Relaxed structures from a DFT study of an N dangling bond (backed by three Ga) near the interface of Si3N4 on the polar faces of GaN

They can include metastable forms and reference structures, such as a clean host or a free molecule. Learned potentials proposed many of the starting structures, and made any amorphous part.

A reaction's end (Ga75H23N146Si50), relaxed in HSE06:
294
Lattice="11.4786 0 0 -0.4415 11.4701 0 -0.2932 -0.2245 23.9293" pbc="T T T"
H 7.264 10.305 0.026
N 10.167 1.234 0.449
N 0.033 6.637 0.54
N 9.188 4.409 0.683
N 6.997 1.968 0.819
N 3.843 2.718 0.839
N 0.765 3.573 0.835
N 6.134 4.985 0.762
N 10.544 9.642 0.826
N 4.306 11.089 0.776
N 1.69 0.444 0.937
N 3.058 5.782 0.889
N 8.31 7.362 0.931
N 5.268 8.083 0.905
N 2.165 8.866 0.868
N 7.424 10.406 1.015
Ga 8.743 2.503 1.254
Ga 9.234 10.979 1.334
Ga 0.399 1.698 1.381
Ga 5.695 3.178 1.411
Ga 10.954 4.882 1.416
Ga 4.756 6.265 1.42
Ga 1.782 7.034 1.376
Ga 10.137 7.843 1.362
Ga 6.534 0.272 1.451
Ga 3.394 0.911 1.474
Ga 2.585 4.087 1.47
Ga 7.849 5.566 1.457
Ga 3.921 9.343 1.505
Ga 0.841 10.182 1.453
Ga 7.003 8.618 1.567
N 8.8 2.509 3.274
N 10.969 4.838 3.338
N 10.108 7.849 3.324
N 9.222 10.944 3.313
N 6.536 0.198 3.405
N 3.485 0.953 3.422
N 0.352 1.752 3.356
N 5.656 3.266 3.372
N 2.572 4.003 3.413
N 7.878 5.553 3.379
N 4.819 6.32 3.391
N 1.693 7.093 3.363
N 3.913 9.368 3.424
N 0.816 10.125 3.405
N 7.006 8.616 3.47
Ga 1.686 0.462 3.996
Ga 10.09 1.243 4.005
Ga 7.014 1.999 3.959
Ga 3.906 2.74 4.037
Ga 0.804 3.518 4.007
Ga 9.213 4.272 3.983
Ga 6.106 5.033 4.024
Ga 3.027 5.808 3.985
Ga -0.051 6.604 4.025
Ga 8.353 7.336 4.023
Ga 2.128 8.861 4.04
Ga 10.527 9.649 3.995
Ga 7.457 10.431 4.016
Ga 5.233 8.086 4.065
Ga 4.35 11.16 4.069
N 7.009 1.989 5.933
N 9.216 4.277 5.936
N 1.69 0.462 5.97
N 10.093 1.226 5.966
N 3.904 2.746 5.986
N 0.81 3.515 5.961
N 6.117 5.034 5.965
N 3.024 5.807 5.951
N -0.065 6.584 5.97
N 8.344 7.345 5.964
N 5.229 8.096 5.998
N 2.133 8.875 5.984
N 10.527 9.649 5.951
N 7.455 10.415 5.966
N 4.346 11.161 6.01
Ga 6.562 0.211 6.605
Ga 3.448 0.968 6.628
Ga 0.381 1.735 6.629
Ga 8.763 2.495 6.59
Ga 5.676 3.245 6.595
Ga 2.579 4.026 6.605
Ga 10.98 4.791 6.597
Ga 7.886 5.554 6.568
Ga 4.785 6.3 6.603
Ga 1.714 7.085 6.601
Ga 10.103 7.878 6.609
Ga 7.006 8.626 6.583
Ga 3.898 9.372 6.621
Ga 0.81 10.154 6.626
Ga 9.215 10.913 6.62
N 8.759 2.497 8.542
N 5.668 3.237 8.546
N 10.992 4.791 8.547
N 7.881 5.565 8.505
N 4.789 6.288 8.55
N 1.718 7.087 8.541
N 6.997 8.627 8.526
N 6.549 0.195 8.566
N 3.448 0.966 8.582
N 0.389 1.729 8.601
N 2.579 4.019 8.562
N 10.109 7.904 8.558
N 3.894 9.356 8.558
N 0.817 10.148 8.596
N 9.214 10.909 8.578
Ga 9.206 4.3 9.131
Ga -0.054 6.6 9.143
Ga 8.334 7.354 9.125
Ga 5.235 8.081 9.145
Ga 10.087 1.229 9.197
Ga 6.993 1.979 9.191
Ga 3.899 2.751 9.219
Ga 0.835 3.515 9.243
Ga 6.129 5.016 9.159
Ga 3.015 5.8 9.203
Ga 2.134 8.859 9.224
Ga 7.443 10.397 9.194
Ga 4.321 11.141 9.181
Ga 1.708 0.442 9.285
Ga 10.547 9.679 9.289
N 8.344 7.374 11.039
N 10.063 1.241 11.137
N 9.199 4.337 11.054
N 6.142 4.98 11.11
N 3.006 5.801 11.148
N -0.06 6.632 11.062
N 5.246 8.042 11.08
N 4.28 11.088 11.117
N 6.993 1.96 11.158
N 3.897 2.755 11.174
N 0.83 3.527 11.238
N 2.145 8.83 11.18
N 7.429 10.392 11.163
N 1.718 0.425 11.264
N 10.553 9.74 11.321
Ga 6.477 0.155 11.719
Ga 8.774 2.562 11.698
Ga 10.961 4.864 11.653
Ga 7.872 5.618 11.715
Ga 4.799 6.246 11.708
Ga 10.09 7.894 11.734
Ga 6.997 8.583 11.706
Ga 3.931 9.277 11.749
Ga 0.353 1.711 11.847
Ga 5.667 3.215 11.777
Ga 1.674 7.05 11.817
Ga 3.491 0.96 11.863
Ga 2.606 4.051 11.924
Ga 9.128 10.999 11.867
Ga 0.929 10.102 12.008
H 3.747 1.112 13.447
H 0.211 1.52 13.391
N 8.944 2.946 13.548
N 6.108 0.008 13.553
N 10.796 5.19 13.585
N 8.083 5.763 13.629
N 5.016 6.086 13.603
N 9.99 7.805 13.63
N 6.979 8.266 13.593
N 1.395 7.126 13.739
N 4.056 8.667 13.741
N 2.949 4.272 13.802
N 9.026 -0.004 13.938
N 5.577 3.124 13.874
H -0.016 4.528 14.008
N 1.57 9.809 13.957
H 6.546 3.378 14.093
Si 9.155 4.565 14.077
Si 8.395 7.402 14.146
H 4.263 9.599 14.127
Si 5.492 7.596 14.192
Si -0.223 6.826 14.261
Si 4.552 4.637 14.361
H 0.456 2.655 14.462
Si 2.381 8.33 14.479
H 9.324 10.973 14.487
Si 5.609 1.333 14.585
Si 6.962 11.178 14.623
Si 8.841 1.713 14.712
N 0.558 3.395 15.158
Si 0.903 10.594 15.25
N 7.263 1.371 15.287
Si 2.179 3.907 15.273
N 1.531 0.8 15.506
N 9.207 4.318 15.743
N 10.68 10.647 15.664
N 3.37 2.739 15.848
N 4.661 0.464 15.903
N 10.107 1.834 15.901
N 5.69 7.64 15.902
N 8.458 7.838 15.85
N 6.59 10.168 15.924
N -0.395 6.771 16.008
N 4.702 4.827 16.091
Si 10.617 3.456 16.171
N 2.805 8.033 16.168
Si -0.093 0.802 16.272
Si 3.026 1.177 16.28
H 9.043 5.103 16.357
N 1.949 5.249 16.405
Si 7.034 8.579 16.433
Si 9.798 7.565 16.883
Si 4.377 7.923 16.898
N 1.287 10.019 16.89
Si 5.273 10.862 16.913
Si 4.534 3.337 16.985
H 6.412 2.045 17.064
Si 3.444 5.389 17.206
Si 0.491 5.745 17.152
Si -0.366 10.193 17.285
N 4.246 9.574 17.514
N 11.069 4.208 17.612
Si 2.513 9.157 17.589
N 5.688 2.351 17.718
H 6.81 6.043 17.843
N 2.59 1.354 17.924
N 10.285 8.905 17.901
N -0.146 0.31 17.988
N 9.4 6.423 18.086
N 4.065 6.694 18.1
N 7.08 8.762 18.148
N 6.841 0.116 18.167
N 3.501 3.999 18.206
H 2.039 0.615 18.332
N 0.601 6.747 18.581
H 8.74 2.141 18.682
Si 7.931 5.985 18.797
Si 2.679 2.724 18.942
Si 7.361 10.357 18.869
Si 10.065 3.886 19.05
Si 5.903 1.275 19.149
N 9.655 2.204 19.116
N 8.359 4.422 19.342
N 2.133 8.833 19.32
Si 10.368 0.677 19.407
Si 10.568 6.509 19.371
N 8.971 10.669 19.476
Si 10.093 9.286 19.591
Si 6.504 8.119 19.713
Si 4.279 6.274 19.821
Si 1.607 7.264 19.925
N 4.986 -0.068 19.951
N 1.308 3.029 19.97
N 3.822 2.285 20.121
N 10.935 4.976 20.074
N 5.428 4.899 20.179
N 7.5 6.854 20.246
N 2.564 5.859 20.267
N 9.893 7.776 20.307
N 4.9 7.919 20.267
N 6.643 9.749 20.311
N 6.402 2.477 20.363
Si 7.113 4.043 20.438
N 2.145 0.318 20.499
N -0.021 9.901 20.459
Si 1.725 10.06 20.546
Si 1.129 4.657 20.611
Si 3.778 0.722 20.8
Si 4.9 3.358 20.757
Si 4.788 9.737 20.794
Si 1.133 1.597 21.048
H -0.387 10.691 21.002
N 10.993 0.927 21.131
N 0.692 7.367 21.537
Si 8.693 7.371 21.463
H 0.123 8.207 21.465
N 3.152 9.888 21.647
Si 7.266 10.086 21.91
N 8.377 0.272 22.152
N 7.366 4.3 22.175
N 0.776 4.829 22.322
N 8.201 8.736 22.32
N 4.521 3.626 22.416
N 9.549 6.026 22.357
N 5.536 10.143 22.397
H 7.573 0.817 22.48
N 4.071 0.93 22.478
Si 9.813 1.252 22.501
N 1.673 2.29 22.541
N 10.125 3.028 22.524
H 5.488 6.113 22.563
Si -0.165 6.235 22.641
H 0.553 10.099 22.678
Si 8.973 4.395 22.836
Si 5.788 4.717 22.94
Si 3.429 2.4 23.047
Si 0.381 3.35 23.042
Si 4.059 10.821 22.952
H 0.74 10.706 23.089
H 10.21 9.411 23.737
H 5.014 7.915 23.817
H 1.909 8.659 23.777
H 7.97 7.299 23.852

A reaction's end (Ga75H23N146Si50), relaxed in HSE06:
294
Lattice="11.4786 0 0 -0.4415 11.4701 0 -0.2932 -0.2245 23.9293" pbc="T T T"
H 7.263 10.305 0.026
N 10.167 1.234 0.449
N 0.033 6.637 0.54
N 9.188 4.41 0.684
N 6.997 1.969 0.819
N 3.843 2.719 0.84
N 0.765 3.573 0.836
N 6.134 4.986 0.763
N 10.544 9.643 0.826
N 4.306 11.09 0.777
N 1.69 0.445 0.938
N 3.058 5.782 0.889
N 8.31 7.363 0.932
N 5.268 8.084 0.906
N 2.166 8.866 0.868
N 7.423 10.407 1.016
Ga 8.743 2.504 1.254
Ga 9.234 10.979 1.334
Ga 0.399 1.699 1.382
Ga 5.695 3.179 1.412
Ga 10.955 4.883 1.416
Ga 4.756 6.266 1.421
Ga 1.782 7.034 1.377
Ga 10.137 7.844 1.362
Ga 6.534 0.273 1.452
Ga 3.394 0.912 1.475
Ga 2.586 4.088 1.47
Ga 7.849 5.566 1.458
Ga 3.922 9.343 1.506
Ga 0.842 10.182 1.452
Ga 7.003 8.619 1.567
N 8.8 2.51 3.274
N 10.969 4.839 3.339
N 10.108 7.85 3.324
N 9.222 10.944 3.313
N 6.536 0.198 3.406
N 3.485 0.953 3.423
N 0.352 1.752 3.356
N 5.656 3.266 3.373
N 2.572 4.004 3.413
N 7.878 5.554 3.38
N 4.819 6.321 3.392
N 1.693 7.093 3.363
N 3.913 9.369 3.425
N 0.816 10.126 3.405
N 7.006 8.616 3.471
Ga 1.686 0.463 3.996
Ga 10.09 1.243 4.005
Ga 7.015 2 3.959
Ga 3.906 2.741 4.038
Ga 0.804 3.519 4.008
Ga 9.214 4.272 3.984
Ga 6.106 5.034 4.024
Ga 3.027 5.809 3.986
Ga -0.051 6.605 4.026
Ga 8.353 7.337 4.024
Ga 2.128 8.861 4.04
Ga 10.527 9.649 3.995
Ga 7.457 10.431 4.016
Ga 5.233 8.086 4.065
Ga 4.35 11.161 4.069
N 7.009 1.989 5.933
N 9.217 4.277 5.937
N 1.69 0.462 5.97
N 10.093 1.226 5.967
N 3.904 2.747 5.986
N 0.811 3.515 5.962
N 6.117 5.035 5.966
N 3.024 5.807 5.952
N -0.065 6.585 5.971
N 8.345 7.346 5.964
N 5.229 8.097 5.998
N 2.134 8.876 5.984
N 10.527 9.649 5.951
N 7.455 10.416 5.967
N 4.346 11.161 6.01
Ga 6.562 0.212 6.606
Ga 3.449 0.968 6.629
Ga 0.381 1.735 6.63
Ga 8.763 2.496 6.59
Ga 5.676 3.246 6.596
Ga 2.579 4.027 6.606
Ga 10.98 4.791 6.597
Ga 7.886 5.554 6.569
Ga 4.786 6.301 6.604
Ga 1.714 7.085 6.601
Ga 10.104 7.878 6.61
Ga 7.006 8.626 6.584
Ga 3.898 9.372 6.621
Ga 0.811 10.155 6.626
Ga 9.216 10.914 6.62
N 8.759 2.498 8.542
N 5.668 3.237 8.547
N 10.992 4.791 8.548
N 7.881 5.566 8.505
N 1.718 7.087 8.542
N 6.998 8.628 8.527
N 6.55 0.195 8.567
N 3.448 0.967 8.583
N 0.39 1.729 8.601
N 2.579 4.02 8.563
N 4.789 6.288 8.55
N 10.11 7.904 8.558
N 3.894 9.357 8.559
N 0.817 10.149 8.597
N 9.215 10.91 8.579
Ga 9.206 4.301 9.132
Ga -0.053 6.601 9.144
Ga 8.335 7.354 9.126
Ga 5.235 8.081 9.145
Ga 10.087 1.229 9.198
Ga 6.994 1.98 9.192
Ga 3.899 2.751 9.22
Ga 0.835 3.515 9.244
Ga 6.129 5.017 9.16
Ga 3.015 5.8 9.204
Ga 2.134 8.859 9.225
Ga 7.444 10.398 9.195
Ga 4.321 11.141 9.182
Ga 1.708 0.443 9.285
Ga 10.547 9.68 9.289
N 8.344 7.374 11.039
N 10.064 1.242 11.137
N 9.2 4.338 11.054
N 6.142 4.981 11.11
N 3.006 5.802 11.149
N -0.06 6.633 11.063
N 5.246 8.043 11.081
N 4.28 11.089 11.118
N 6.993 1.96 11.159
N 3.897 2.756 11.174
N 0.83 3.528 11.239
N 2.146 8.831 11.181
N 7.429 10.392 11.164
N 1.718 0.425 11.265
N 10.554 9.74 11.322
Ga 6.477 0.156 11.72
Ga 8.774 2.562 11.698
Ga 10.961 4.865 11.654
Ga 7.872 5.619 11.716
Ga 4.799 6.247 11.709
Ga 10.09 7.894 11.735
Ga 6.998 8.583 11.706
Ga 0.354 1.711 11.848
Ga 5.667 3.215 11.778
Ga 1.675 7.05 11.818
Ga 3.931 9.277 11.75
Ga 3.491 0.96 11.863
Ga 2.606 4.051 11.925
Ga 9.128 11 11.867
Ga 0.93 10.103 12.008
H 3.746 1.111 13.447
H 0.212 1.52 13.391
N 8.945 2.946 13.549
N 6.109 0.009 13.554
N 10.796 5.19 13.586
N 8.083 5.763 13.63
N 5.016 6.087 13.604
N 9.991 7.806 13.63
N 6.979 8.267 13.593
N 1.395 7.126 13.74
N 4.057 8.667 13.742
N 2.95 4.272 13.802
N 9.026 -0.004 13.938
N 5.577 3.124 13.875
H -0.016 4.529 14.009
N 1.57 9.809 13.957
H 6.547 3.379 14.093
Si 9.155 4.565 14.078
Si 8.395 7.403 14.146
H 4.264 9.6 14.127
Si 5.493 7.596 14.193
Si -0.223 6.827 14.261
Si 4.552 4.637 14.362
H 0.457 2.655 14.463
Si 2.381 8.331 14.48
H 9.325 10.973 14.487
Si 5.61 1.334 14.586
Si 6.962 11.178 14.623
Si 8.841 1.713 14.713
N 0.558 3.396 15.159
N 7.263 1.371 15.289
Si 2.179 3.907 15.274
Si 0.903 10.594 15.25
N 1.532 0.8 15.507
N 9.207 4.318 15.744
N 10.68 10.648 15.664
N 3.371 2.74 15.849
N 4.662 0.465 15.904
N 10.108 1.835 15.902
N 5.691 7.64 15.903
N 8.459 7.838 15.851
N 6.591 10.168 15.925
N -0.394 6.771 16.008
N 4.702 4.827 16.092
Si 10.618 3.457 16.171
N 2.805 8.034 16.168
Si -0.092 0.802 16.273
Si 3.027 1.177 16.28
H 9.043 5.102 16.358
N 1.95 5.25 16.406
Si 7.034 8.58 16.434
Si 9.798 7.566 16.884
Si 4.377 7.923 16.899
N 1.287 10.019 16.89
Si 5.273 10.862 16.914
Si 4.534 3.337 16.986
H 6.413 2.046 17.064
Si 3.444 5.389 17.206
Si 0.491 5.745 17.152
Si -0.365 10.193 17.286
N 4.246 9.574 17.514
N 11.069 4.209 17.613
Si 2.513 9.157 17.589
N 5.689 2.352 17.719
H 6.811 6.043 17.844
N 2.591 1.354 17.925
N 10.286 8.905 17.901
N -0.145 0.311 17.988
N 9.4 6.423 18.087
N 4.065 6.694 18.101
N 7.081 8.762 18.148
N 6.841 0.117 18.168
N 3.501 3.999 18.207
H 2.041 0.615 18.333
N 0.601 6.747 18.581
H 8.742 2.141 18.677
Si 7.931 5.986 18.797
Si 2.679 2.724 18.942
Si 7.362 10.358 18.869
Si 10.065 3.886 19.05
N 9.655 2.205 19.116
Si 5.903 1.276 19.15
N 8.359 4.423 19.342
N 2.134 8.834 19.32
Si 10.368 0.677 19.407
Si 10.569 6.51 19.371
N 8.972 10.669 19.476
Si 10.093 9.286 19.591
Si 6.505 8.12 19.714
Si 4.279 6.274 19.821
Si 1.607 7.264 19.926
N 4.986 -0.067 19.951
N 1.308 3.029 19.971
N 3.822 2.285 20.122
N 10.935 4.976 20.074
N 5.428 4.899 20.18
N 7.5 6.855 20.246
N 2.564 5.859 20.268
N 9.893 7.776 20.307
N 4.9 7.92 20.267
N 6.643 9.749 20.312
N 6.402 2.477 20.364
Si 7.113 4.043 20.439
N 2.145 0.318 20.499
N -0.021 9.902 20.459
Si 1.725 10.06 20.546
Si 1.13 4.658 20.611
Si 3.778 0.722 20.801
Si 4.9 3.359 20.758
Si 4.788 9.737 20.794
Si 1.133 1.597 21.048
H -0.387 10.692 21.002
N 10.993 0.928 21.131
N 0.692 7.367 21.537
Si 8.694 7.372 21.464
H 0.123 8.208 21.465
N 3.153 9.889 21.647
Si 7.266 10.087 21.911
N 8.377 0.273 22.152
N 7.366 4.301 22.176
N 0.777 4.829 22.322
N 8.202 8.737 22.321
N 4.521 3.626 22.416
N 9.549 6.026 22.357
N 5.537 10.144 22.397
H 7.573 0.818 22.48
N 4.071 0.931 22.478
Si 9.813 1.253 22.501
N 1.673 2.291 22.542
N 10.125 3.029 22.524
H 5.487 6.113 22.563
Si -0.165 6.236 22.642
H 0.556 10.099 22.679
Si 8.973 4.395 22.837
Si 5.788 4.718 22.94
Si 3.43 2.4 23.047
Si 0.381 3.35 23.042
Si 4.059 10.822 22.952
H 0.743 10.707 23.088
H 10.209 9.412 23.737
H 5.014 7.915 23.818
H 1.91 8.659 23.778
H 7.97 7.299 23.852
